Relaxed surfaces of MgSiAs2 (I-42d)

Miller indices refer to the conventional cell with roughly a = 5.9 Å, c = 10.7 Å. A slab's termination, or an adsorbate's site, needn't be the most stable one. Unless it was free, the lattice is the bulk crystal's, which may come from another functional.

A (110) slab with CH3 added as an adsorbate (As8CH3Mg4Si4, net moment 1 μB), relaxed in RPBE with the first 8 atoms held:
20
Lattice="6.9148 0 0 -1.6854 6.7062 0 0 0 21.0105" pbc="T T F"
As 2.969 6.012 5.61
As -0.012 2.371 6.035
Mg 2.421 3.543 6.46
Si 6.566 0.054 6.565
As -0.51 5.691 8.023
Si -0.745 3.281 8.119
Mg 2.05 6.649 8.079
As 3.883 2.573 8.411
As 0.44 2.601 10.111
Si 2.752 3.295 10.422
As 2.945 5.693 10.437
Mg -1.453 6.647 10.361
Mg 5.798 3.386 12.103
Si 1.924 6.67 12.395
As 3.415 2.374 12.525
As -0.259 5.806 12.537
H 3.922 6.564 13.945
C 2.871 6.243 13.994
H 2.842 5.16 14.172
H 4.073 0.041 14.844

A (110) slab with CH3 added as an adsorbate (As8CH3Mg4Si4), relaxed in RPBE with the first 8 atoms held:
20
Lattice="6.9148 0 0 -1.6854 6.7062 0 0 0 21.0105" pbc="T T F"
As 2.969 6.012 5.61
As -0.012 2.371 6.035
Mg 2.421 3.543 6.46
Si 6.566 0.054 6.565
As -0.51 5.691 8.023
Si -0.745 3.281 8.119
Mg 2.05 6.649 8.079
As 3.883 2.573 8.411
As 0.404 2.602 10.12
Si 2.684 3.356 10.312
As 3.023 5.712 10.44
Mg -1.314 6.677 10.452
Si 2.957 0.029 11.659
Mg 5.951 3.772 11.99
As 3.706 2.257 12.252
As -0.478 6.085 13.002
H 1.666 2.26 13.837
C 2.604 2.824 13.824
H 2.413 3.901 13.76
H 3.18 2.596 14.729

A (102) slab with CH3 added as an adsorbate (As16CH3Mg8Si8, net moment 0.9 μB), relaxed in RPBE with the first 16 atoms held:
36
Lattice="6.0133 0 0 0 16.235 0 0 0 20.6759" pbc="T T F"
As 4.545 2.299 5.644
As 4.842 6.067 5.805
As 4.151 14.208 5.802
As 4.471 9.86 5.999
Mg 5.694 12.241 6.544
Mg 5.67 16.211 6.529
Si 5.677 3.982 6.613
Si 5.758 8.03 6.715
Mg 3.116 5.898 7.906
Mg 3.199 1.86 7.955
As 1.65 8.101 8.041
Si 3.11 10.043 7.963
Si 3.269 14.045 7.954
As 1.848 12.051 8.098
As 1.399 3.889 8.21
As 1.688 15.892 8.229
As 4.703 13.953 9.927
As 4.393 9.693 9.964
As 4.87 1.611 10.099
As 4.546 5.474 10.131
Mg 0.077 7.621 10.248
Mg 0.173 11.718 10.238
Si 0.235 15.829 10.183
Si 0.128 3.662 10.256
Si 2.625 9.591 11.545
Mg 2.695 1.41 11.631
Mg 2.696 13.67 11.618
Si 3.057 5.525 12.024
As 1.459 3.726 12.219
As 1.111 15.656 12.347
As 1.743 7.586 12.354
As 1.566 11.369 12.512
H 4.605 4.467 13.703
C 4.031 5.403 13.657
H 4.734 6.243 13.743
H 3.337 5.44 14.509

A (102) slab with CH3 added as an adsorbate (As16CH3Mg8Si8, net moment 1 μB), relaxed in RPBE with the first 16 atoms held:
36
Lattice="6.0133 0 0 0 16.235 0 0 0 20.6759" pbc="T T F"
As 4.545 2.299 5.644
As 4.842 6.067 5.805
As 4.151 14.208 5.802
As 4.471 9.86 5.999
Mg 5.694 12.241 6.544
Mg 5.67 16.211 6.529
Si 5.677 3.982 6.613
Si 5.758 8.03 6.715
Mg 3.116 5.898 7.906
Mg 3.199 1.86 7.955
As 1.65 8.101 8.041
Si 3.11 10.043 7.963
Si 3.269 14.045 7.954
As 1.848 12.051 8.098
As 1.399 3.889 8.21
As 1.688 15.892 8.229
As 4.425 9.668 9.935
As 4.71 13.984 9.93
As 4.835 1.569 10.073
As 4.628 5.503 10.14
Si 0.085 3.578 10.207
Mg 0.138 7.674 10.233
Mg 0.087 11.723 10.169
Si 0.259 15.835 10.206
Si 2.73 5.585 11.491
Mg 2.662 1.433 11.626
Mg 2.789 13.897 11.724
Si 3.159 9.516 11.96
As 1.825 11.449 12.115
As 1.419 3.763 12.184
As 1.808 7.53 12.328
As 1.091 15.722 12.391
H 4.997 8.602 13.434
C 4.378 9.51 13.423
H 5.036 10.39 13.401
H 3.793 9.533 14.356

A (102) slab with CH3 added as an adsorbate (As16CH3Mg8Si8, net moment 1 μB), relaxed in RPBE with the first 16 atoms held:
36
Lattice="6.0133 0 0 0 16.235 0 0 0 20.6759" pbc="T T F"
As 4.545 2.299 5.644
As 4.842 6.067 5.805
As 4.151 14.208 5.802
As 4.471 9.86 5.999
Mg 5.694 12.241 6.544
Mg 5.67 16.211 6.529
Si 5.677 3.982 6.613
Si 5.758 8.03 6.715
Mg 3.116 5.898 7.906
Mg 3.199 1.86 7.955
As 1.65 8.101 8.041
Si 3.11 10.043 7.963
Si 3.269 14.045 7.954
As 1.848 12.051 8.098
As 1.399 3.889 8.21
As 1.688 15.892 8.229
As 4.726 13.877 9.905
As 4.339 9.652 9.984
As 4.865 1.579 10.097
As 4.632 5.479 10.09
Si 0.175 15.792 10.099
Si 0.131 3.607 10.239
Mg 0.181 11.596 10.222
Mg 0.146 7.672 10.293
Si 2.728 5.593 11.456
Si 2.532 9.544 11.516
Mg 2.71 13.238 11.482
Mg 2.725 1.641 11.594
As 1.526 15.571 12.056
As 1.411 3.797 12.254
As 1.83 7.506 12.449
As 1.438 11.254 12.574
H 5.659 0.303 13.563
H 5.599 14.74 13.565
C 0.24 15.618 13.597
H 0.83 15.597 14.521
